Relaxed structures from a DFT study of these cases:
- an O vacancy with added 2 H near the interface of amorphous HfO2 on monolayer WSe2
- an O vacancy near the interface of amorphous HfO2 on monolayer WSe2

They can include metastable forms and reference structures, such as a clean host or a free molecule. Learned potentials proposed many of the starting structures, and made any amorphous part.

A periodic cell (H10Hf50O103Se32W16), relaxed in r2SCAN+rVV10:
211
Lattice="13.1978 0 0 0 11.4296 0 0 0 20.1295" pbc="T T T"
Se 8.627 0.629 1.548
Se 6.945 3.477 1.523
Se 5.253 6.345 1.542
Se 8.616 6.369 1.525
Se 1.974 0.621 1.612
Se 5.282 0.65 1.583
Se 11.915 0.633 1.591
Se 0.348 3.478 1.582
Se 3.611 3.45 1.593
Se 10.288 3.476 1.551
Se 11.92 6.339 1.569
Se 1.979 6.351 1.59
Se 0.348 9.206 1.588
Se 3.608 9.243 1.596
Se 6.975 9.231 1.551
Se 10.279 9.219 1.567
W 8.614 2.542 3.196
W 5.302 2.556 3.234
W 0.335 5.385 3.249
W 3.621 5.375 3.224
W 6.954 5.396 3.166
W 10.258 5.389 3.205
W 11.901 8.24 3.244
W 5.292 8.277 3.189
W 8.614 8.267 3.209
W 6.966 11.129 3.219
W 10.258 11.115 3.245
W 1.978 2.522 3.275
W 11.898 2.534 3.256
W 1.994 8.256 3.26
W 0.342 11.098 3.281
W 3.642 11.119 3.269
Se 6.984 3.516 4.845
Se 8.59 6.343 4.843
Se 5.298 6.351 4.806
Se 11.887 0.635 4.935
Se 5.328 0.659 4.909
Se 8.601 0.654 4.893
Se 0.329 3.497 4.932
Se 3.641 3.487 4.912
Se 10.232 3.501 4.89
Se 1.981 6.337 4.897
Se 11.878 6.336 4.912
Se 0.341 9.185 4.936
Se 3.669 9.196 4.914
Se 6.95 9.209 4.867
Se 10.245 9.201 4.906
Se 1.995 0.62 4.951
H 5.766 6.826 6.984
H 2.723 5.771 7.236
O 5.52 3.419 7.32
H 8.508 7.105 7.285
H 0.353 0.4 7.533
O 3.476 6.176 7.689
O 0.125 10.9 7.709
O 0.944 2.112 7.768
O 6.096 6.445 7.81
O 11.005 2.485 7.884
O 8.428 7.781 7.973
O 2.827 9.429 8.216
O 4.053 1.011 8.395
Hf 5.875 1.785 8.355
H 8.01 1.387 8.488
O 13.108 5.104 8.464
Hf 12.716 3.229 8.604
O 1.034 7.728 8.551
O 6.145 11.008 8.614
Hf 4.984 4.826 8.656
O 11.941 8.677 8.933
O 10.687 6.411 9.016
Hf 2.359 1.931 9.123
O 3.146 3.829 9.068
Hf 0.655 9.706 9.117
Hf 2.959 7.555 9.165
Hf 4.161 10.475 9.238
Hf 10.017 8.277 9.315
Hf 6.834 7.565 9.435
O 4.973 8.523 9.374
Hf 10.062 2.037 9.506
O 8.772 3.706 9.588
Hf 12.737 6.732 9.573
O 9.854 11.279 9.726
O 5.704 3.23 9.795
O 2.094 11.422 9.809
O 8.133 9.227 9.874
Hf 7.765 11.252 9.886
H 6.488 1.267 10.13
O 6.472 5.683 10.099
O 0.851 2.976 10.228
O 4.012 5.989 10.233
O 11.826 1.336 10.347
O 11.319 3.649 10.344
Hf 9.9 5.204 10.578
O 1.619 6.285 10.597
O 8.82 7.048 10.731
O 2.233 9.066 10.651
Hf 7.325 3.221 11.02
Hf 2.433 4.413 10.973
O 13.05 10.575 10.954
O 8.53 1.466 11.136
O 3.208 2.175 11.123
O 13.113 8.027 11.23
O 10.494 9.006 11.228
O 4.367 10.797 11.288
O 11.543 6.083 11.394
Hf 11.159 11.1 11.397
O 6.404 7.899 11.577
O 7.095 10.541 11.685
Hf 12.697 2.67 11.845
Hf 1.701 10.995 11.824
Hf 5.264 6.087 11.857
O 8.886 4.297 12.093
Hf 8.456 8.754 12.071
Hf 1.715 7.751 12.159
Hf 4.422 1.306 12.404
O 6.339 1.948 12.407
O 0.926 4.277 12.38
O 6.404 4.493 12.435
O 3.804 4.689 12.396
O 3.826 7.824 12.429
Hf 5.279 9.381 12.596
O 0.797 1.263 12.66
Hf 11.69 7.655 12.68
O 11.299 1.239 12.784
O 9.396 10.669 12.905
Hf 7.68 0.522 13.164
O 1.376 9.512 13.182
O 2.989 0.17 13.314
O 11.83 3.721 13.368
O 9.739 8.043 13.512
O 0.442 7.134 13.648
O 5.621 11.295 13.618
O 7.149 8.953 13.706
O 11.907 9.537 13.676
O 8.592 2.245 13.833
Hf 7.86 4.219 13.896
O 3.721 2.475 13.984
O 5.24 6.31 14.039
Hf 0.086 5.063 14.148
O 7.995 6.218 14.083
O 11.462 6.191 14.166
Hf 10.565 2.411 14.271
Hf 4.273 4.375 14.424
Hf 1.914 1.529 14.467
O 2.659 5.618 14.578
O 4.793 8.999 14.619
O 0.736 3.131 14.842
Hf 10.235 10.042 14.813
O 6.239 3.877 15.035
O 9.619 4.266 15.137
Hf 6.648 7.526 15.069
Hf 0.344 9.395 15.064
O 7.736 11.321 15.124
Hf 9.763 6.484 15.159
O 10.237 0.662 15.324
Hf 3.501 7.299 15.262
O 1.248 11.24 15.438
Hf 5.646 10.721 15.554
O 2.072 8.604 15.794
O 10.187 8.342 15.947
O 11.95 10.315 16.041
O 11.531 2.601 16.115
O 13.181 5.186 16.169
O 7.961 6.84 16.428
O 5.204 7.088 16.393
O 2.317 2.073 16.482
O 4.23 3.994 16.526
O 6.091 1.131 16.62
O 6.685 9.327 16.585
O 12.903 8.013 16.837
O 4.032 11.065 16.801
Hf 8.331 0.779 16.938
O 8.147 2.861 16.866
Hf 0.267 3.217 16.905
Hf 6.208 3.386 17.038
O 10.213 5.836 17.105
O 2.96 6.581 17.078
Hf 11.422 0.578 17.156
O 9.631 10.596 17.167
Hf 10.11 3.727 17.267
Hf 1.968 0.14 17.408
O 0.11 1.184 17.604
Hf 1.698 8.006 17.843
Hf 10.825 8.902 17.805
Hf 12.391 6.122 17.915
O 9.982 1.687 18.004
O 6.467 5.126 18.023
Hf 3.236 3.111 18.09
O 11.918 4.099 18.175
Hf 4.754 6.464 18.219
Hf 8.182 6.42 18.311
O 1.407 9.951 18.327
Hf 5.105 0.496 18.41
O 1.439 3.759 18.382
O 7.327 0.045 18.528
Hf 7.099 9.417 18.538
O 5.254 2.574 18.638
O 8.885 8.358 18.597
O 11.753 10.545 18.719
O 3.141 1.119 18.789
O 9.015 4.563 18.928
O 0.822 6.61 18.89
O 11.296 7.41 18.95
O 6.473 7.483 18.896
O 3.628 8.078 18.92
H 12.695 10.423 18.943
O 3.645 4.965 19.143
H 4.133 8.909 19.144
O 5.278 10.081 19.149
H 2.723 5.28 19.241
H 8.477 3.972 19.473

A periodic cell (H10Hf50O103Se32W16, charge +2), relaxed in r2SCAN+rVV10:
211
Lattice="13.1978 0 0 0 11.4296 0 0 0 20.1295" pbc="T T T"
Se 6.947 3.507 1.543
Se 8.614 6.396 1.543
Se 1.98 0.636 1.615
Se 5.285 0.676 1.609
Se 8.626 0.652 1.563
Se 11.913 0.653 1.595
Se 0.342 3.506 1.579
Se 3.612 3.481 1.597
Se 10.285 3.502 1.559
Se 1.981 6.381 1.597
Se 5.26 6.378 1.56
Se 11.92 6.366 1.579
Se 0.349 9.228 1.595
Se 10.278 9.242 1.581
Se 3.614 9.271 1.613
Se 6.977 9.261 1.575
W 5.298 2.59 3.247
W 8.621 2.564 3.211
W 3.623 5.408 3.232
W 6.954 5.427 3.19
W 10.26 5.414 3.217
W 5.294 8.306 3.212
W 8.618 8.294 3.23
W 6.974 11.159 3.243
W 1.969 2.544 3.266
W 11.898 2.557 3.257
W 0.336 5.41 3.255
W 1.994 8.284 3.271
W 11.904 8.265 3.256
W 0.342 11.122 3.285
W 3.64 11.145 3.29
W 10.261 11.138 3.258
Se 5.298 6.381 4.832
Se 5.335 0.699 4.937
Se 8.613 0.683 4.912
Se 11.892 0.662 4.939
Se 0.327 3.519 4.932
Se 3.61 3.516 4.895
Se 6.993 3.535 4.857
Se 10.241 3.526 4.9
Se 1.979 6.365 4.906
Se 8.599 6.368 4.86
Se 11.882 6.359 4.921
Se 0.341 9.212 4.945
Se 3.665 9.222 4.93
Se 6.953 9.237 4.891
Se 10.254 9.226 4.922
Se 1.986 0.651 4.955
H 5.9 6.585 7.007
H 2.916 5.724 7.058
O 5.28 3.484 7.184
H 8.441 7.074 7.274
H 0.383 0.35 7.517
O 3.553 6.071 7.699
O 1.042 2.129 7.752
O 0.103 10.881 7.751
Hf 5.84 1.804 7.865
O 11.048 2.432 7.894
O 6.197 6.248 7.87
H 6.369 10.257 7.917
O 8.362 7.746 7.968
O 2.769 9.407 8.165
O 4.099 0.943 8.343
H 7.853 1.328 8.38
O 13.133 5.058 8.494
O 6.172 10.972 8.544
Hf 12.769 3.183 8.582
O 1.045 7.66 8.552
Hf 5.005 4.735 8.752
O 11.933 8.645 8.891
O 10.673 6.394 8.98
Hf 2.424 1.912 9.119
Hf 2.999 7.513 9.073
Hf 0.646 9.648 9.118
O 3.219 3.828 9.222
O 5.066 8.62 9.202
Hf 9.999 8.259 9.263
Hf 4.016 10.432 9.27
Hf 10.101 2.05 9.522
O 5.917 2.826 9.544
Hf 12.709 6.71 9.527
Hf 6.815 7.442 9.465
O 8.836 3.723 9.556
O 9.862 11.228 9.743
O 8.108 9.207 9.816
O 2.107 11.418 9.793
Hf 7.867 11.224 9.892
O 4.329 6.268 10.11
O 0.845 2.883 10.232
O 6.56 5.362 10.187
O 11.8 1.274 10.397
O 11.336 3.61 10.352
Hf 9.918 5.194 10.558
O 1.824 6.24 10.596
O 2.328 9.059 10.593
O 8.779 7.019 10.67
O 8.393 1.496 10.921
Hf 7.303 3.368 10.97
O 13.084 10.534 10.952
O 3.188 2.118 11.141
Hf 2.325 4.317 11.062
O 13.175 7.983 11.154
O 10.49 8.964 11.181
O 4.366 10.787 11.296
O 11.566 6.078 11.352
O 6.403 7.854 11.539
Hf 11.206 11.028 11.453
O 7.099 10.537 11.634
Hf 1.721 11.007 11.839
Hf 12.655 2.612 11.865
Hf 5.27 6.071 11.913
O 8.845 4.355 12.07
Hf 1.768 7.735 12.114
Hf 8.464 8.712 12.056
O 6.326 1.883 12.211
O 3.773 4.736 12.339
Hf 4.423 1.288 12.423
O 0.853 4.221 12.395
O 6.322 4.412 12.526
O 3.853 7.823 12.453
Hf 11.724 7.639 12.648
Hf 5.285 9.367 12.606
O 0.79 1.231 12.671
O 11.285 1.194 12.819
O 9.371 10.66 12.869
Hf 7.652 0.509 13.149
O 1.384 9.493 13.147
O 2.99 0.155 13.348
O 11.784 3.699 13.36
O 9.754 8.008 13.456
O 0.464 7.074 13.563
O 11.897 9.559 13.592
O 5.628 11.299 13.609
O 8.569 2.244 13.726
O 7.146 8.932 13.666
Hf 7.861 4.226 13.916
O 3.72 2.494 13.962
O 7.983 6.226 14.081
O 11.462 6.194 14.143
O 5.247 6.314 14.052
Hf 0.043 5.051 14.164
Hf 10.533 2.406 14.285
Hf 4.31 4.365 14.441
Hf 1.915 1.534 14.486
O 2.695 5.593 14.58
O 4.802 9.006 14.623
O 0.708 3.116 14.84
Hf 10.229 10.068 14.805
Hf 0.35 9.431 15.032
O 6.268 3.875 15.073
O 9.606 4.249 15.121
Hf 6.651 7.545 15.098
O 7.717 11.327 15.1
Hf 9.761 6.487 15.151
O 10.171 0.679 15.339
Hf 3.495 7.289 15.268
O 1.259 11.237 15.439
Hf 5.63 10.732 15.569
O 2.034 8.579 15.769
O 10.179 8.357 15.905
O 11.95 10.365 15.956
O 11.517 2.595 16.114
O 13.166 5.187 16.169
O 7.97 6.837 16.432
O 5.201 7.091 16.401
O 2.321 2.076 16.477
O 4.245 3.982 16.517
O 6.092 1.125 16.633
O 6.686 9.34 16.583
O 12.853 8.037 16.849
O 4.025 11.066 16.813
Hf 8.332 0.77 16.938
O 8.154 2.849 16.863
Hf 0.258 3.211 16.913
Hf 6.223 3.395 17.075
O 10.233 5.824 17.071
O 2.953 6.589 17.08
O 9.642 10.581 17.146
Hf 11.415 0.571 17.161
Hf 10.109 3.72 17.281
Hf 1.968 0.147 17.424
O 0.106 1.184 17.599
Hf 1.678 8.011 17.838
Hf 10.824 8.876 17.791
Hf 12.377 6.112 17.928
O 9.981 1.675 18.013
O 6.462 5.14 18.039
Hf 3.237 3.12 18.092
O 11.916 4.087 18.182
Hf 4.744 6.485 18.236
Hf 8.172 6.431 18.328
O 1.393 9.954 18.321
Hf 5.105 0.503 18.426
O 1.44 3.767 18.373
O 7.337 0.044 18.536
O 8.877 8.364 18.587
Hf 7.096 9.427 18.552
O 5.253 2.58 18.655
O 11.773 10.513 18.677
O 3.137 1.131 18.793
O 9.018 4.577 18.926
O 0.81 6.619 18.887
O 11.258 7.382 18.95
O 6.468 7.494 18.907
O 3.607 8.094 18.918
H 12.716 10.387 18.9
O 3.645 4.973 19.14
H 2.723 5.286 19.248
H 4.106 8.925 19.153
O 5.275 10.09 19.157
H 8.508 3.993 19.505

A periodic cell (H10Hf50O103Se32W16, charge +2), relaxed in r2SCAN+rVV10:
211
Lattice="13.1978 0 0 0 11.4296 0 0 0 20.1295" pbc="T T T"
Se 6.925 3.515 1.536
Se 8.593 6.407 1.53
Se 1.963 0.65 1.626
Se 5.261 0.688 1.609
Se 8.613 0.662 1.558
Se 11.902 0.665 1.599
Se 0.332 3.515 1.585
Se 3.593 3.491 1.607
Se 10.273 3.51 1.551
Se 1.966 6.389 1.603
Se 5.232 6.38 1.564
Se 11.904 6.38 1.565
Se 0.335 9.24 1.596
Se 3.588 9.278 1.62
Se 6.951 9.269 1.572
Se 10.262 9.255 1.576
W 5.282 2.599 3.249
W 8.603 2.577 3.2
W 3.604 5.413 3.244
W 6.936 5.436 3.181
W 10.242 5.428 3.203
W 5.273 8.311 3.212
W 8.598 8.303 3.218
W 11.885 8.275 3.249
W 6.957 11.169 3.235
W 1.956 2.555 3.28
W 11.881 2.569 3.258
W 0.316 5.422 3.253
W 1.975 8.291 3.277
W 0.327 11.131 3.29
W 10.244 11.15 3.254
W 3.624 11.153 3.295
Se 6.98 3.549 4.849
Se 5.287 6.389 4.836
Se 8.581 6.38 4.849
Se 5.326 0.705 4.934
Se 8.593 0.696 4.905
Se 11.873 0.672 4.939
Se 0.305 3.533 4.935
Se 3.604 3.522 4.915
Se 10.218 3.543 4.886
Se 1.958 6.372 4.915
Se 11.858 6.37 4.914
Se 0.319 9.218 4.945
Se 3.648 9.228 4.934
Se 6.939 9.245 4.881
Se 10.231 9.235 4.914
Se 1.972 0.657 4.961
H 5.944 6.608 7.008
H 2.914 5.751 7.108
O 5.36 3.473 7.208
H 8.467 7.064 7.299
H 0.442 0.363 7.47
O 1.082 2.128 7.709
O 11.079 2.534 7.73
O 3.589 6.1 7.708
O 0.183 10.884 7.69
Hf 5.889 1.751 7.933
O 6.234 6.268 7.872
O 8.403 7.734 7.996
O 4.068 0.983 8.221
O 2.862 9.439 8.192
H 8.024 1.391 8.504
Hf 12.816 3.193 8.516
O 0.002 5.068 8.477
O 1.106 7.678 8.539
Hf 5.044 4.729 8.722
O 11.974 8.638 8.883
O 6.159 11.244 8.86
O 10.72 6.374 8.989
Hf 2.456 1.916 9.087
Hf 3.072 7.564 9.084
Hf 0.731 9.664 9.064
O 3.254 3.846 9.196
O 5.135 8.67 9.235
Hf 10.132 2.067 9.301
Hf 10.04 8.23 9.27
Hf 4.154 10.512 9.262
Hf 12.769 6.717 9.513
Hf 6.82 7.471 9.467
O 5.929 2.838 9.582
O 8.844 3.695 9.572
O 9.874 11.306 9.655
O 2.166 0.004 9.798
O 8.143 9.217 9.832
Hf 7.826 11.174 9.921
O 11.919 1.295 10.113
O 4.43 6.332 10.097
O 0.886 2.92 10.18
O 6.612 5.358 10.202
O 11.348 3.606 10.255
Hf 9.952 5.183 10.568
O 1.893 6.242 10.578
O 2.317 9.053 10.616
O 8.848 7.027 10.698
O 13.103 10.516 10.878
Hf 7.288 3.437 10.984
Hf 2.364 4.314 11.037
O 8.561 1.506 11.135
O 3.226 2.155 11.119
O 0.004 7.945 11.166
O 10.525 9.017 11.17
Hf 11.237 11.089 11.224
O 4.371 10.786 11.321
O 11.602 6.04 11.359
O 6.463 7.863 11.569
H 9.388 1.582 11.682
Hf 12.67 2.63 11.739
O 7.104 10.531 11.684
Hf 1.724 10.949 11.829
Hf 5.299 6.098 11.92
O 8.882 4.319 12.098
Hf 1.808 7.714 12.121
Hf 8.507 8.733 12.081
O 6.36 1.867 12.184
O 3.812 4.749 12.319
Hf 4.427 1.3 12.41
O 11.024 1.358 12.436
O 0.878 4.193 12.36
O 6.351 4.431 12.546
O 3.904 7.821 12.452
O 0.684 1.182 12.63
Hf 5.32 9.38 12.614
Hf 11.774 7.614 12.65
O 9.356 10.64 12.899
Hf 7.634 0.478 13.24
O 1.427 9.45 13.152
O 2.957 0.185 13.311
O 11.812 3.67 13.293
O 0.486 7.031 13.55
O 9.803 8.032 13.484
O 5.605 11.312 13.643
O 7.201 8.958 13.707
O 11.998 9.456 13.697
O 8.584 2.214 13.796
O 3.699 2.497 13.949
Hf 7.869 4.207 13.947
Hf 0.054 5.02 14.126
O 8.005 6.214 14.109
O 11.466 6.161 14.133
O 5.276 6.312 14.073
Hf 10.57 2.407 14.22
Hf 4.299 4.36 14.428
Hf 1.867 1.515 14.464
O 2.704 5.603 14.544
O 4.856 9.006 14.626
O 0.667 3.082 14.812
Hf 10.316 9.96 14.76
O 10.648 0.551 15.012
O 6.257 3.838 15.075
O 9.622 4.227 15.129
Hf 6.664 7.555 15.107
Hf 0.393 9.322 15.12
O 7.663 0.017 15.188
Hf 9.78 6.466 15.17
Hf 3.537 7.293 15.257
O 1.201 11.24 15.428
Hf 5.591 10.75 15.613
O 2.217 8.681 15.773
O 10.186 8.297 15.969
O 11.475 2.606 16.094
O 13.161 5.132 16.12
O 11.972 10.131 16.17
O 5.219 7.123 16.425
O 2.292 2.071 16.453
O 4.219 4.001 16.514
O 7.962 6.858 16.461
O 13.148 7.83 16.629
O 6.032 1.137 16.732
O 6.646 9.389 16.652
O 3.986 11.079 16.832
O 8.104 2.864 16.916
Hf 0.219 3.199 16.899
O 9.582 10.672 16.907
Hf 11.414 0.562 17.014
O 2.966 6.547 17.047
Hf 8.228 0.781 17.081
Hf 6.171 3.383 17.087
O 10.207 5.814 17.089
Hf 10.094 3.721 17.275
Hf 1.911 0.126 17.403
O 0.064 1.167 17.573
Hf 12.409 6.156 17.822
Hf 1.716 7.978 17.819
Hf 10.62 8.991 17.844
O 9.961 1.636 17.926
O 6.449 5.132 18.043
Hf 3.181 3.12 18.072
O 11.904 4.112 18.143
Hf 4.715 6.438 18.228
Hf 8.127 6.42 18.345
O 1.365 9.918 18.271
O 1.389 3.751 18.368
Hf 5.01 0.524 18.486
O 8.798 8.423 18.633
Hf 6.953 9.407 18.638
O 7.288 0.026 18.657
O 5.181 2.602 18.683
O 11.512 10.652 18.736
O 3.061 1.138 18.793
O 11.35 7.514 18.816
O 8.999 4.586 18.937
O 0.802 6.601 18.867
O 6.424 7.459 18.947
O 3.607 8.033 18.946
O 3.587 4.957 19.143
H 12.405 10.536 19.097
H 4.078 8.878 19.186
O 5.156 10.094 19.197
H 2.67 5.284 19.256
H 8.489 4.005 19.519

A periodic cell (H10Hf50O103Se32W16), relaxed in r2SCAN+rVV10:
211
Lattice="13.1978 0 0 0 11.4296 0 0 0 20.1295" pbc="T T T"
Se 5.288 0.67 1.4
Se 5.255 6.376 1.531
Se 8.604 6.372 1.505
Se 1.995 0.585 1.623
Se 8.59 0.609 1.588
Se 11.908 0.633 1.566
Se 3.633 3.443 1.603
Se 0.341 3.471 1.566
Se 6.915 3.474 1.56
Se 10.269 3.468 1.552
Se 1.98 6.341 1.581
Se 11.914 6.322 1.573
Se 0.337 9.189 1.573
Se 10.285 9.212 1.554
Se 3.594 9.285 1.621
Se 6.985 9.278 1.577
W 5.291 2.392 3.237
W 1.96 2.509 3.247
W 8.615 2.54 3.208
W 11.892 2.527 3.245
W 0.342 5.371 3.245
W 3.64 5.415 3.215
W 6.943 5.446 3.169
W 10.237 5.385 3.203
W 1.96 8.241 3.249
W 11.897 8.233 3.238
W 5.282 8.289 3.189
W 8.654 8.25 3.206
W 10.289 11.087 3.237
W 6.8 11.233 3.237
W 0.306 11.074 3.264
W 3.788 11.206 3.25
Se 3.626 3.478 4.849
Se 6.961 3.505 4.832
Se 5.301 6.386 4.823
Se 6.955 9.243 4.847
Se 2.015 0.595 4.906
Se 8.592 0.634 4.881
Se 11.888 0.636 4.936
Se 0.329 3.48 4.921
Se 10.23 3.497 4.888
Se 1.986 6.333 4.899
Se 8.587 6.346 4.859
Se 11.874 6.322 4.901
Se 0.333 9.175 4.927
Se 3.655 9.236 4.888
Se 10.256 9.194 4.912
Se 5.384 0.695 5.14
H 3.011 5.848 6.94
H 5.914 6.601 6.999
O 5.22 3.494 7.191
H 8.468 7.138 7.23
H 0.395 0.343 7.457
O 3.538 6.081 7.723
Hf 5.821 1.804 7.806
O 1.047 2.124 7.764
H 6.388 10.357 7.838
O 0.118 10.894 7.756
O 11.054 2.458 7.907
O 6.183 6.282 7.881
O 8.396 7.764 7.97
O 2.791 9.391 8.182
O 4.114 0.931 8.38
H 7.841 1.315 8.399
O 13.145 5.072 8.517
Hf 12.788 3.193 8.577
O 1.042 7.684 8.551
O 6.168 10.929 8.594
Hf 5.004 4.737 8.742
O 11.949 8.67 8.916
O 10.702 6.408 9.011
Hf 2.429 1.898 9.127
Hf 2.978 7.492 9.098
Hf 0.662 9.672 9.119
O 3.231 3.783 9.221
Hf 10.027 8.271 9.269
O 5.03 8.54 9.288
Hf 4.032 10.407 9.287
Hf 10.12 2.068 9.531
O 5.962 2.898 9.524
Hf 6.861 7.458 9.46
O 8.85 3.747 9.57
Hf 12.742 6.72 9.561
O 8.138 9.222 9.836
O 9.876 11.257 9.756
O 2.114 11.395 9.791
Hf 7.873 11.241 9.893
O 0.871 2.917 10.235
O 6.525 5.46 10.184
O 4.134 6.088 10.194
O 11.835 1.294 10.381
O 11.349 3.624 10.37
Hf 9.939 5.206 10.581
O 1.689 6.265 10.604
O 2.32 9.056 10.608
O 8.79 7.03 10.677
O 8.398 1.512 10.93
Hf 7.311 3.363 10.959
Hf 2.367 4.387 11.022
O 13.101 10.562 10.961
O 3.184 2.063 11.153
O 13.153 8.029 11.192
O 10.495 8.982 11.194
O 4.349 10.772 11.323
O 11.584 6.085 11.383
Hf 11.224 11.05 11.448
O 6.401 7.857 11.551
O 7.091 10.55 11.636
Hf 1.745 11.029 11.842
Hf 12.691 2.641 11.86
Hf 5.252 6.073 11.912
O 8.863 4.369 12.083
Hf 1.746 7.768 12.139
Hf 8.465 8.727 12.058
O 6.325 1.887 12.212
Hf 4.425 1.291 12.449
O 0.891 4.244 12.389
O 3.773 4.698 12.383
O 6.339 4.43 12.493
O 3.844 7.819 12.457
Hf 5.287 9.365 12.619
O 0.797 1.241 12.681
Hf 11.714 7.658 12.668
O 11.283 1.222 12.793
O 9.366 10.67 12.874
Hf 7.651 0.513 13.158
O 1.387 9.519 13.155
O 2.995 0.153 13.376
O 11.815 3.712 13.365
O 9.745 8.007 13.457
O 0.454 7.124 13.606
O 11.889 9.577 13.607
O 5.633 11.299 13.631
O 8.566 2.25 13.723
O 7.152 8.935 13.675
Hf 7.848 4.23 13.909
O 3.726 2.484 13.993
O 7.973 6.227 14.092
O 5.236 6.306 14.06
Hf 0.074 5.067 14.162
O 11.468 6.197 14.153
Hf 10.538 2.426 14.27
Hf 1.915 1.53 14.502
Hf 4.277 4.371 14.459
O 2.656 5.613 14.575
O 4.804 9.005 14.631
O 0.728 3.131 14.839
Hf 10.213 10.083 14.817
Hf 0.34 9.419 15.049
O 6.243 3.863 15.052
O 9.602 4.252 15.107
Hf 6.654 7.551 15.119
O 7.729 11.335 15.109
Hf 9.76 6.485 15.152
O 10.198 0.692 15.312
Hf 3.494 7.296 15.272
O 1.244 11.24 15.449
Hf 5.626 10.733 15.6
O 2.05 8.597 15.77
O 10.176 8.357 15.903
O 11.944 10.359 15.972
O 11.52 2.608 16.1
O 13.174 5.192 16.165
O 7.975 6.83 16.444
O 5.199 7.091 16.407
O 2.312 2.083 16.488
O 4.229 3.997 16.527
O 6.694 9.338 16.591
O 6.095 1.122 16.653
O 8.148 2.855 16.843
O 12.868 8.043 16.824
O 4.012 11.078 16.812
Hf 0.264 3.213 16.911
Hf 8.322 0.776 16.951
Hf 11.418 0.583 17.148
Hf 6.215 3.403 17.066
O 10.252 5.817 17.053
O 2.951 6.587 17.075
O 9.64 10.592 17.109
Hf 10.106 3.724 17.271
Hf 1.98 0.146 17.431
O 0.101 1.192 17.596
Hf 1.682 8.015 17.839
Hf 10.817 8.885 17.786
Hf 12.379 6.106 17.921
O 9.976 1.679 17.996
O 6.459 5.144 18.025
Hf 3.232 3.129 18.115
O 11.914 4.084 18.173
Hf 4.74 6.484 18.248
O 1.395 9.955 18.314
O 1.431 3.786 18.368
Hf 8.166 6.434 18.353
O 7.341 0.042 18.547
Hf 5.112 0.517 18.48
O 5.248 2.605 18.637
O 8.879 8.37 18.566
Hf 7.088 9.429 18.593
O 11.739 10.533 18.675
O 3.136 1.142 18.794
O 9.018 4.573 18.906
O 0.805 6.626 18.875
O 11.261 7.386 18.923
O 6.468 7.489 18.901
O 3.597 8.087 18.911
H 12.662 10.424 18.97
O 3.647 4.976 19.143
O 5.25 10.062 19.093
H 4.09 8.917 19.162
H 2.737 5.292 19.318
H 8.561 4.006 19.545
